Relaxed structures from a DFT study of these cases:
- an O vacancy near the interface of amorphous HfO2 on amorphous InGa3Zn2O8
- an O vacancy with added 2 H near the interface of amorphous HfO2 on amorphous InGa3Zn2O8

They can include metastable forms and reference structures, such as a clean host or a free molecule. Learned potentials proposed many of the starting structures, and made any amorphous part.

A periodic cell (Ga30H2Hf40In10O159Zn20), relaxed in HSE06:
261
Lattice="11 0 0 0 11 0 0 0 25.96" pbc="T T T"
O 5.159 3.447 0.056
O 6.19 8.398 0.148
H 10.395 10.641 0.076
H 8.419 1.72 0.221
Ga 0.776 4.879 0.161
O 0.82 1.531 0.5
Ga 1.706 9.405 0.573
O 4.287 0.01 0.679
O 4.379 5.943 0.752
O 0.254 8.226 0.862
O 3.357 8.54 0.898
O 10.206 5.871 0.955
O 7.841 10.261 1.022
Zn 4.77 1.867 1.1
In 9.861 2.481 1.228
O 1.728 5.554 1.639
O 7.13 5.635 1.578
Zn 7.361 0.952 1.727
In 9.809 9.901 1.739
Zn 6.903 7.644 1.802
Zn 5.568 4.416 1.945
O 1.194 10.442 2.016
Ga 4.462 9.762 2.112
Ga 1.491 1.316 2.247
Ga 0.448 6.829 2.242
O 3.21 2.036 2.343
O 6.324 2.496 2.277
O 8.789 7.809 2.28
O 0.623 3.066 2.496
Ga 8.822 5.641 2.5
In 3.407 6.765 2.469
O 9.368 0.913 2.572
O 9.024 3.784 2.685
Zn 2.55 3.86 2.76
O 5.183 8.028 2.871
O 5.802 10.95 2.969
O 1.7 7.881 3.081
O 4.183 4.884 3.35
O 10.519 5.923 3.569
O 3.4 10.123 3.587
Zn 7.637 2.885 3.695
Ga 1.54 9.66 3.748
Zn 4.122 0.966 3.801
Ga 0.049 4.152 3.915
O 10.27 9.61 3.884
O 1.176 0.744 4.156
O 8.064 6.08 4.233
In 9.019 7.954 4.432
Ga 6.744 10.607 4.478
In 10.091 0.757 4.551
O 1.808 4.367 4.607
Ga 5.409 7.854 4.725
O 7.058 8.848 4.749
O 3.443 6.9 4.868
O 8.025 0.903 4.988
O 10.22 2.973 5.07
O 6.638 3.549 5.152
Ga 3.423 5.054 5.163
O 3.684 1.988 5.319
Ga 7.193 5.207 5.553
O 1.56 9.248 5.586
O 5.841 6.408 5.741
O 5.83 0.227 5.961
In 1.911 1.274 6.052
Ga 2.738 8.008 6.133
Zn 5.072 2.933 6.19
O 9.691 7.892 6.415
O 4.544 8.669 6.359
O 10.782 0.301 6.588
Zn 10.981 9.294 6.706
Ga 7.405 1.072 6.77
Ga 10.436 3.403 6.825
O 4.039 4.533 6.846
Ga 4.72 10.359 7.106
O 1.029 2.628 7.35
O 10.537 5.148 7.302
O 7.947 5.192 7.264
Zn 5.648 7.235 7.427
O 3.007 10.983 7.384
O 6.309 2.304 7.59
O 9.084 2.333 7.601
Ga 9.123 6.614 7.605
O 2.05 7.406 7.721
O 8.28 10.765 7.816
Ga 9.884 0.661 8.204
O 7.395 7.638 8.241
Zn 0.934 5.879 8.278
O 5.761 10.379 8.603
In 7.68 3.606 8.67
O 0.417 9.774 8.67
Ga 4.204 4.664 8.774
O 4.547 6.65 8.909
Ga 7.438 9.404 8.858
Ga 2.195 10.321 8.902
Zn 1.786 2.646 9.037
Zn 5.478 1.517 9.192
O 3.776 2.865 9.164
O 10.197 6.895 9.207
Ga 2.855 7.378 9.453
O 6.014 4.629 9.561
O 2.378 5.443 9.601
O 3.452 9.167 9.592
O 1.965 0.764 9.975
O 9.907 0.984 10.038
Ga 10.728 8.67 10.014
O 7.18 2.056 10.101
O 8.954 9.312 10.127
In 6.333 6.632 10.189
O 8.873 4.154 10.441
O 6.43 8.826 10.484
O 1.344 7.805 10.605
Ga 9.564 5.86 10.671
Ga 4.865 9.87 10.674
O 4.847 0.689 10.788
O 1.13 3.135 10.772
Ga 8.311 0.933 11.011
Zn 0.488 0.434 11.125
In 3.333 1.981 11.203
O 8.155 6.846 11.172
Ga 1.857 4.793 11.404
Zn 7.259 3.473 11.566
O 3.546 4 11.705
O 10.989 5.322 11.685
Ga 7.962 8.8 11.671
O 0.113 9.589 11.847
O 5.111 6.655 11.877
In 10.292 3.139 12.019
O 7.702 10.681 12.204
O 4.528 9.348 12.386
O 8.383 2.094 12.5
Ga 4.741 5.042 12.531
Ga 1.161 8.025 12.487
O 0.009 1.285 12.814
O 2.131 6.31 12.819
O 2.839 0.931 12.921
O 6.246 4.11 12.988
Zn 5.715 8.047 13.184
O 1.298 3.721 13.335
O 10.619 7.403 13.405
O 7.617 8.242 13.359
Zn 10.422 10.397 13.464
Zn 3.454 10.2 13.619
O 9.73 4.197 13.795
Hf 0.278 5.517 13.861
Hf 7.449 0.78 14.08
Hf 1.583 1.936 14.075
O 2.131 8.599 14.055
O 4.322 5.229 14.38
Zn 8.951 7.465 14.506
O 5.771 2.012 14.704
Hf 3.208 6.918 14.706
O 8.958 10.661 14.717
Hf 5.758 4.001 15.044
O 4.958 7.914 14.973
O 0.57 10.765 15.053
O 8.514 2.114 15.322
O 6.152 10.591 15.266
O 1.695 5.67 15.359
O 3.075 2.433 15.457
O 3.33 10.546 15.528
O 7.351 5.029 15.614
O 10.107 5.933 15.606
O 0.444 2.169 15.741
Hf 9.17 4.065 15.788
Hf 9.98 0.825 16.093
Hf 4.617 0.968 16.072
O 8.001 7.898 16.135
Hf 1.603 9.448 16.172
Hf 6.199 8.826 16.421
O 2.76 7.672 16.607
O 0.038 8.082 16.719
O 5.434 3.936 17.049
O 10.995 4.1 17.025
Hf 1.869 2.99 17.104
Hf 0.708 6.177 17.068
O 10.14 10.345 17.472
O 5.913 1.145 17.595
O 5.544 7.11 17.554
O 8.504 4.226 17.704
Hf 9.167 8.472 17.726
O 3.503 1.866 17.85
Hf 6.903 5.534 17.812
O 9.557 1.776 17.863
O 4.979 9.614 17.945
O 7.519 9.672 17.901
O 2.136 10.137 17.902
O 2.199 4.807 18.004
Hf 3.76 7.984 18.442
O 1.086 1.828 18.535
O 8.287 6.817 18.658
Hf 5.256 2.779 18.784
Hf 10.146 3.589 18.875
O 10.813 5.748 18.908
O 1.723 7.474 18.977
Hf 6.386 10.885 19.2
Hf 10.044 0.335 19.252
Hf 2.627 0.541 19.305
O 6.242 4.601 19.468
O 10.172 8.475 19.558
O 6.906 2.02 19.726
O 3.87 6.33 19.655
Hf 1.785 5.568 19.921
O 4.576 0.924 19.971
O 3.263 9.353 20.088
O 8.332 10.763 20.132
O 8.938 4.519 20.211
O 0.766 10.758 20.183
O 9.924 2.023 20.355
O 4.202 3.441 20.438
O 0.736 3.872 20.353
Hf 9.486 6.525 20.42
Hf 1.074 8.746 20.454
O 6.094 9.756 20.921
Hf 7.52 3.392 21.053
O 2.311 1.615 21.176
O 0.434 6.833 21.248
Hf 4.672 5.317 21.264
O 8.04 7.706 21.293
Hf 0.476 2.261 21.591
O 2.639 5.589 21.774
Hf 8.07 9.625 21.827
Hf 4.368 9.081 21.898
Hf 4.151 2.019 22.005
O 6.597 4.941 21.988
O 5.224 7.188 22.005
O 10.11 9.553 22.115
O 2.274 8.469 22.163
O 6.253 2.139 22.37
O 9.138 5.76 22.383
O 4.231 0.014 22.569
O 8.811 2.835 22.586
Hf 7.207 6.661 22.925
O 4.259 3.927 22.951
O 0.443 3.506 23.13
Hf 1.583 6.803 23.083
O 0.311 0.961 23.323
O 7.026 8.694 23.395
O 8.431 0.048 23.589
Hf 9.588 4.369 23.777
Hf 7.432 1.84 23.907
Hf 10.644 10.119 23.934
O 3.144 1.77 24.057
O 0.424 8.239 24.107
O 4.283 9.015 24.055
O 0.232 5.79 24.446
O 3.044 6.424 24.402
O 5.731 6.004 24.476
Hf 3.849 10.92 24.613
Hf 1.238 2.226 24.693
O 7.894 3.623 24.743
O 8.444 6.231 24.673
O 6.09 0.49 24.753
Hf 4.046 4.549 24.824
O 9.147 8.989 24.959
O 1.873 10.359 24.967
Hf 7.27 9.822 25.119
Hf 10.076 7.273 25.343
O 2.222 3.921 25.41
Hf 4.549 7.483 25.379
O 10.563 3.535 25.517
Zn 7.079 5.094 25.688

A periodic cell (Ga30H2Hf40In10O159Zn20, charge +1, net moment 1 μB), relaxed in HSE06:
261
Lattice="11 0 0 0 11 0 0 0 25.96" pbc="T T T"
O 5.154 3.455 0.069
O 6.251 8.431 0.129
Ga 0.766 4.907 0.164
O 0.871 1.342 0.313
O 4.391 5.967 0.733
Ga 1.738 9.28 0.694
O 4.368 10.994 0.671
O 10.21 5.895 0.915
O 0.208 8.231 0.887
O 3.406 8.517 0.916
Zn 4.779 1.866 1.1
O 7.883 10.252 1.084
In 9.707 2.477 1.175
O 1.73 5.525 1.649
O 7.129 5.649 1.585
Zn 6.882 7.646 1.823
Zn 7.283 0.805 1.946
Zn 5.593 4.397 1.944
In 9.734 9.759 1.941
O 0.991 10.433 1.973
Ga 4.471 9.748 2.125
O 6.355 2.451 2.241
Ga 1.422 1.28 2.309
O 3.147 1.995 2.279
Ga 0.432 6.782 2.258
O 0.536 2.967 2.36
O 8.769 7.792 2.358
O 9.381 0.859 2.544
Ga 8.795 5.619 2.543
In 3.419 6.736 2.49
O 8.958 3.75 2.643
Zn 2.578 3.831 2.692
O 5.174 8.026 2.892
O 1.682 7.91 2.999
O 5.767 10.908 3.05
O 4.197 4.85 3.319
O 10.507 5.835 3.541
O 3.288 10.163 3.472
Zn 7.612 2.85 3.737
Zn 4.061 0.956 3.805
Ga 1.466 9.651 3.782
Ga 0.05 4.062 3.859
O 10.264 9.566 4.001
O 1.143 0.714 4.16
O 8.054 6.029 4.268
O 1.808 4.284 4.494
In 8.975 7.904 4.542
In 10.053 0.749 4.596
Ga 6.707 10.568 4.578
O 3.384 6.842 4.844
Ga 5.391 7.819 4.752
O 7.036 8.809 4.795
O 7.983 0.905 4.987
O 10.191 2.949 5.045
O 6.578 3.524 5.146
Ga 3.402 4.988 5.148
O 3.638 1.988 5.3
Ga 7.154 5.163 5.585
O 1.558 9.206 5.591
O 5.798 6.364 5.752
O 5.798 0.221 6.021
In 1.889 1.248 6.09
Ga 2.719 7.95 6.149
Zn 5.029 2.892 6.222
O 4.516 8.637 6.349
O 9.691 7.868 6.475
O 10.788 0.292 6.601
Zn 10.988 9.273 6.735
Ga 7.407 1.085 6.809
Ga 10.401 3.389 6.819
O 3.986 4.499 6.844
Ga 4.695 10.315 7.152
O 1.012 2.652 7.337
O 10.503 5.134 7.298
O 7.911 5.167 7.285
Zn 5.637 7.2 7.445
O 2.987 10.956 7.4
O 6.282 2.303 7.609
O 9.054 2.301 7.589
Ga 9.099 6.582 7.647
O 2.015 7.381 7.735
O 8.27 10.741 7.821
Ga 9.879 0.626 8.229
Zn 0.904 5.846 8.294
O 7.379 7.613 8.257
O 5.747 10.347 8.636
In 7.662 3.592 8.695
O 0.384 9.775 8.689
Ga 4.174 4.643 8.79
O 4.523 6.622 8.914
Ga 7.428 9.381 8.876
Ga 2.171 10.304 8.925
Zn 1.747 2.635 9.04
Zn 5.454 1.502 9.204
O 3.746 2.844 9.164
O 10.181 6.87 9.234
Ga 2.833 7.358 9.465
O 5.988 4.604 9.599
O 2.353 5.425 9.616
O 3.438 9.146 9.589
O 1.942 0.754 9.987
Ga 10.707 8.654 10.028
O 9.884 0.986 10.059
O 7.158 2.039 10.11
O 8.936 9.298 10.146
In 6.313 6.612 10.207
O 8.857 4.138 10.468
O 6.413 8.799 10.506
O 1.329 7.804 10.616
Ga 9.543 5.849 10.698
Ga 4.85 9.852 10.673
O 4.834 0.671 10.803
O 1.102 3.118 10.782
Ga 8.283 0.916 11.02
Zn 0.467 0.436 11.142
In 3.318 1.966 11.197
O 8.133 6.83 11.204
Ga 1.837 4.773 11.408
Zn 7.22 3.462 11.565
O 3.528 3.985 11.71
O 10.978 5.314 11.698
Ga 7.942 8.784 11.687
O 5.078 6.647 11.886
O 0.1 9.591 11.86
In 10.259 3.128 12.008
O 7.68 10.668 12.219
O 4.489 9.331 12.385
O 8.346 2.083 12.514
Ga 4.718 5.03 12.53
Ga 1.147 8.031 12.493
O 10.99 1.293 12.839
O 2.118 6.32 12.832
O 2.833 0.939 12.935
O 6.233 4.116 13.001
Zn 5.687 8.041 13.176
O 1.301 3.735 13.339
O 10.602 7.402 13.407
O 7.586 8.243 13.382
Zn 10.393 10.391 13.464
Zn 3.434 10.204 13.614
O 9.723 4.188 13.8
Hf 0.268 5.517 13.854
Hf 7.434 0.791 14.068
Hf 1.576 1.953 14.067
O 2.108 8.606 14.074
O 4.301 5.223 14.384
Zn 8.933 7.457 14.492
O 5.758 2.019 14.709
Hf 3.192 6.915 14.694
O 8.931 10.664 14.721
Hf 5.741 4.006 15.038
O 4.942 7.914 14.976
O 0.539 10.752 15.056
O 8.505 2.125 15.319
O 6.122 10.599 15.264
O 1.686 5.668 15.358
O 3.076 2.444 15.47
O 3.307 10.557 15.531
O 7.336 5.04 15.618
O 10.096 5.937 15.607
O 0.459 2.157 15.754
Hf 9.15 4.075 15.773
Hf 9.969 0.833 16.071
Hf 4.605 0.968 16.063
O 7.982 7.885 16.131
Hf 1.593 9.451 16.154
Hf 6.191 8.836 16.389
O 2.745 7.67 16.605
O 0.025 8.09 16.71
O 10.991 4.102 17.017
Hf 0.698 6.187 17.045
Hf 1.866 2.989 17.104
O 5.431 3.972 17.062
O 10.124 10.359 17.462
O 5.918 1.176 17.586
O 5.533 7.138 17.561
O 8.493 4.244 17.709
Hf 9.156 8.485 17.696
O 9.559 1.796 17.847
Hf 6.893 5.56 17.793
O 3.502 1.872 17.862
O 4.968 9.65 17.929
O 7.505 9.684 17.877
O 2.124 10.116 17.915
O 2.2 4.812 18.002
Hf 3.758 8.011 18.414
O 1.082 1.819 18.555
O 8.29 6.832 18.649
Hf 5.26 2.806 18.771
Hf 10.125 3.613 18.847
O 10.815 5.762 18.899
O 1.729 7.488 18.97
Hf 10.057 0.361 19.22
Hf 6.384 10.908 19.156
Hf 2.642 0.534 19.293
O 6.254 4.63 19.477
O 10.178 8.479 19.527
O 6.909 2.05 19.72
O 3.878 6.364 19.66
Hf 1.797 5.592 19.895
O 4.593 0.937 19.977
O 3.267 9.381 20.085
O 8.331 10.782 20.086
O 8.952 4.548 20.222
O 0.768 10.793 20.202
O 9.906 2.045 20.341
O 0.749 3.89 20.324
O 4.227 3.465 20.444
Hf 9.493 6.55 20.39
Hf 1.064 8.764 20.418
O 6.097 9.777 20.925
Hf 7.52 3.425 21.033
O 2.347 1.631 21.168
O 0.441 6.853 21.235
Hf 4.682 5.344 21.251
O 8.018 7.716 21.263
Hf 0.506 2.281 21.492
O 2.647 5.604 21.765
Hf 8.023 9.639 21.755
Hf 4.344 9.106 21.882
Hf 4.191 2.03 21.985
O 6.598 4.961 21.994
O 5.243 7.232 22.026
O 10.117 9.533 21.989
O 2.267 8.506 22.158
O 6.291 2.162 22.385
O 9.137 5.793 22.398
O 4.255 0.029 22.584
O 8.838 2.881 22.592
Hf 7.217 6.687 22.909
O 4.262 3.933 22.96
O 0.458 3.555 23.057
Hf 1.604 6.823 23.058
O 0.385 0.986 23.283
O 8.502 0.053 23.487
O 7.183 8.71 23.455
Hf 10.621 10.155 23.722
Hf 9.613 4.414 23.763
Hf 7.51 1.872 23.892
O 0.369 8.26 24.011
O 3.151 1.764 24.067
O 4.289 9.038 24.056
O 3.072 6.47 24.386
Hf 1.277 2.387 24.546
O 0.241 5.825 24.451
O 5.762 6.02 24.473
Hf 3.884 10.924 24.633
O 6.176 0.493 24.747
O 8.447 6.363 24.688
O 7.948 3.671 24.771
Hf 4.091 4.591 24.826
Hf 7.358 9.874 25.14
O 1.88 10.328 25.123
O 9.389 9.306 25.177
Hf 10.091 7.348 25.321
O 2.243 3.976 25.396
Hf 4.594 7.506 25.374
O 10.632 3.499 25.513
Zn 7.122 5.157 25.69
H 1.214 0.46 25.94
H 8.682 1.532 25.896

A periodic cell (Ga30Hf40In10O160Zn20), relaxed in r2SCAN:
260
Lattice="11 0 0 0 11 0 0 0 25.96" pbc="T T T"
O 8.295 1.772 0.016
O 5.722 8.826 0.394
Ga 1.501 9.3 0.41
O 0.618 1.384 0.472
O 4.027 0.047 0.636
O 4.354 5.795 0.636
O 8.259 10.275 0.736
O 3.113 8.412 0.794
Zn 4.763 1.87 0.974
O 9.782 6.082 1.014
O 10.821 8.386 1.016
In 9.868 2.477 1.244
Zn 7.276 0.831 1.45
O 1.59 5.765 1.389
Zn 6.915 7.809 1.703
O 7.059 5.736 1.832
Ga 4.503 9.635 1.834
O 1.083 10.367 1.965
In 9.775 9.925 2.087
Ga 1.499 1.245 2.165
Ga 0.307 6.852 2.16
O 3.252 1.879 2.268
O 6.197 2.408 2.267
In 3.322 6.609 2.403
O 0.681 2.992 2.489
Zn 5.913 4.318 2.647
Ga 8.812 5.444 2.586
O 9.315 0.943 2.67
O 8.857 3.63 2.677
O 5.926 10.784 2.682
O 5.086 7.862 2.869
O 8.045 8.88 2.942
O 1.611 7.804 3.074
Zn 2.947 3.299 3.444
O 3.469 10.006 3.411
O 4.203 4.848 3.458
O 10.551 5.771 3.485
Zn 4.342 0.733 3.743
Zn 7.702 2.407 3.686
Ga 1.624 9.598 3.704
Ga 0.24 4.101 3.893
O 1.241 0.703 4.117
Ga 6.918 10.215 4.105
O 10.366 9.59 4.164
O 8.17 6.146 4.271
In 10.149 0.784 4.641
Ga 5.254 7.752 4.709
In 8.877 8.057 4.697
O 6.592 3.618 4.779
O 1.894 4.321 4.753
O 3.335 6.883 4.882
O 7.992 0.645 4.954
O 3.71 2.088 5.029
O 10.305 2.976 5.065
O 6.829 8.746 5.229
Ga 3.532 5.108 5.291
O 5.593 0.139 5.494
Ga 7.218 5.174 5.475
O 1.673 9.318 5.604
O 5.726 6.233 5.681
In 2.001 1.301 5.991
Zn 5.18 2.869 6.004
Ga 2.648 7.939 6.194
O 4.446 8.522 6.443
O 10.932 0.399 6.638
O 9.741 7.937 6.56
Ga 7.118 0.565 6.678
Zn 0.032 9.379 6.654
Ga 10.614 3.446 6.807
Ga 4.669 10.283 6.831
O 4.136 4.385 6.881
O 7.979 5.139 7.174
O 1.273 2.772 7.275
O 10.618 5.205 7.259
Zn 5.712 7.195 7.346
O 3.099 0.079 7.374
O 6.42 2.175 7.356
Ga 9.199 6.536 7.614
O 9.365 2.463 7.743
O 8.466 10.668 7.707
O 2.02 7.34 7.786
O 6.024 10.491 8.079
Ga 9.917 0.733 8.198
O 7.429 7.551 8.234
Zn 0.954 5.805 8.403
In 7.746 3.51 8.555
O 0.505 9.752 8.653
Ga 4.276 4.602 8.778
Ga 7.551 9.358 8.759
O 4.591 6.577 8.857
Ga 2.273 10.322 8.864
Zn 5.481 1.478 9.01
Zn 1.815 2.614 9.033
O 3.851 2.809 9.182
O 10.242 6.851 9.247
Ga 2.913 7.341 9.465
O 3.562 9.142 9.505
O 6.104 4.554 9.557
O 2.423 5.413 9.666
O 2.01 0.741 9.975
O 7.167 1.999 9.989
Ga 10.795 8.655 9.987
O 9.903 0.944 10.062
In 6.373 6.617 10.115
O 9.003 9.265 10.1
O 6.442 8.905 10.35
O 8.876 4.144 10.434
O 4.888 0.595 10.611
O 1.419 7.833 10.627
O 1.12 3.103 10.742
Ga 9.56 5.853 10.701
Ga 4.843 9.799 10.744
Ga 8.281 0.926 10.986
Zn 0.508 0.441 11.108
In 3.428 1.93 11.183
O 8.141 6.849 11.179
Zn 7.176 3.498 11.415
Ga 1.863 4.718 11.446
Ga 7.965 8.81 11.63
O 3.587 3.968 11.722
O 10.997 5.315 11.705
O 5.103 6.703 11.794
O 0.148 9.606 11.876
In 10.233 3.147 11.994
O 7.697 10.671 12.193
O 4.513 9.333 12.442
O 8.299 2.12 12.46
Ga 4.748 5.093 12.496
Ga 1.18 8.047 12.512
O 10.993 1.308 12.793
O 2.885 0.938 12.932
O 6.296 4.194 12.918
O 2.154 6.346 12.872
Zn 5.723 8.009 13.194
O 1.335 3.748 13.285
O 7.609 8.253 13.329
O 10.616 7.401 13.404
Zn 10.452 10.427 13.472
Zn 3.468 10.21 13.696
O 9.746 4.191 13.841
Hf 0.282 5.519 13.878
Hf 1.571 1.952 14.049
Hf 7.45 0.818 14.062
O 2.114 8.646 14.12
O 4.381 5.291 14.362
Zn 8.941 7.462 14.475
O 5.76 2.076 14.639
Hf 3.196 6.933 14.738
O 8.995 10.715 14.713
Hf 5.854 4.067 14.974
O 4.933 7.979 14.968
O 0.65 10.908 15.061
O 6.136 10.653 15.234
O 8.464 2.163 15.328
O 1.708 5.629 15.39
O 3.019 2.451 15.455
O 7.424 5.087 15.611
O 10.126 5.961 15.635
O 3.368 10.585 15.601
O 0.344 2.357 15.657
Hf 9.229 4.077 15.859
Hf 9.993 0.923 16.072
Hf 4.625 1.076 16.054
O 7.96 7.964 16.069
Hf 1.611 9.521 16.215
Hf 6.162 8.905 16.415
O 2.71 7.689 16.63
O 0.04 8.16 16.64
O 5.468 3.987 16.985
Hf 1.846 3.082 17.093
O 10.985 4.154 17.124
Hf 0.745 6.258 17.081
O 10.265 10.447 17.444
O 5.509 7.182 17.524
O 5.947 1.245 17.556
Hf 9.172 8.603 17.59
O 3.523 1.969 17.846
O 8.487 4.336 17.799
Hf 6.84 5.621 17.761
O 7.579 9.847 17.775
O 9.553 1.893 17.852
O 2.206 4.868 18.009
O 5.031 9.665 18.013
O 2.276 10.041 18.008
O 1.099 1.818 18.469
Hf 3.717 8.059 18.501
O 8.247 6.964 18.572
Hf 5.296 2.876 18.775
O 10.786 5.809 18.887
Hf 10.083 3.727 18.969
O 1.66 7.522 18.988
Hf 10.073 0.466 19.223
Hf 6.452 10.984 19.154
Hf 2.671 0.631 19.27
O 6.152 4.755 19.422
O 10.147 8.538 19.417
O 3.839 6.342 19.59
O 6.946 2.129 19.747
O 4.635 0.93 19.929
Hf 1.772 5.653 19.942
O 0.802 10.849 20.113
O 8.389 10.85 20.101
Hf 9.434 6.706 20.243
O 0.777 3.91 20.341
O 3.309 9.178 20.316
O 9.888 2.136 20.416
O 4.18 3.456 20.401
O 8.992 4.702 20.496
Hf 0.935 8.837 20.468
O 6.256 9.746 20.816
O 2.367 1.614 21.13
Hf 4.713 5.319 21.178
Hf 7.588 3.319 21.263
O 0.313 6.84 21.28
O 8.202 7.679 21.476
Hf 0.551 2.284 21.58
O 2.656 5.815 21.752
O 10.233 9.589 21.812
O 5.23 7.177 21.911
Hf 4.657 9.162 21.88
Hf 8.149 9.785 21.88
Hf 4.213 2.061 22.027
O 6.681 5.013 21.963
O 6.221 2.301 22.444
O 1.665 8.794 22.398
O 4.475 0.056 22.545
O 8.768 2.875 22.838
O 4.23 4.049 22.886
Hf 7.049 6.766 22.959
O 0.369 0.881 23.19
O 0.542 3.41 23.189
Hf 1.571 6.844 23.168
O 6.768 8.783 23.275
O 8.018 0.122 23.379
Hf 0.235 9.874 23.538
O 8.961 6.219 23.654
O 3.167 1.684 23.925
Hf 9.659 4.313 23.966
O 4.088 8.939 23.951
Hf 7.193 2.042 24.351
O 3.059 6.33 24.356
O 9.489 9.219 24.418
O 0.271 5.796 24.466
O 5.788 6.116 24.516
Hf 3.966 10.892 24.587
Hf 1.29 2.005 24.68
O 0.802 8.195 24.685
Hf 4.22 4.466 24.843
O 6.038 0.332 24.942
O 7.902 4.09 24.875
O 1.832 10.551 24.938
Hf 7.439 9.74 25.019
Hf 9.869 7.355 25.302
O 5.421 2.958 25.38
O 2.413 3.699 25.404
Hf 4.426 7.5 25.396
O 10.678 3.594 25.597
O 7.886 7.61 25.692
Ga 1.066 4.833 25.923
Zn 7.199 5.552 25.878
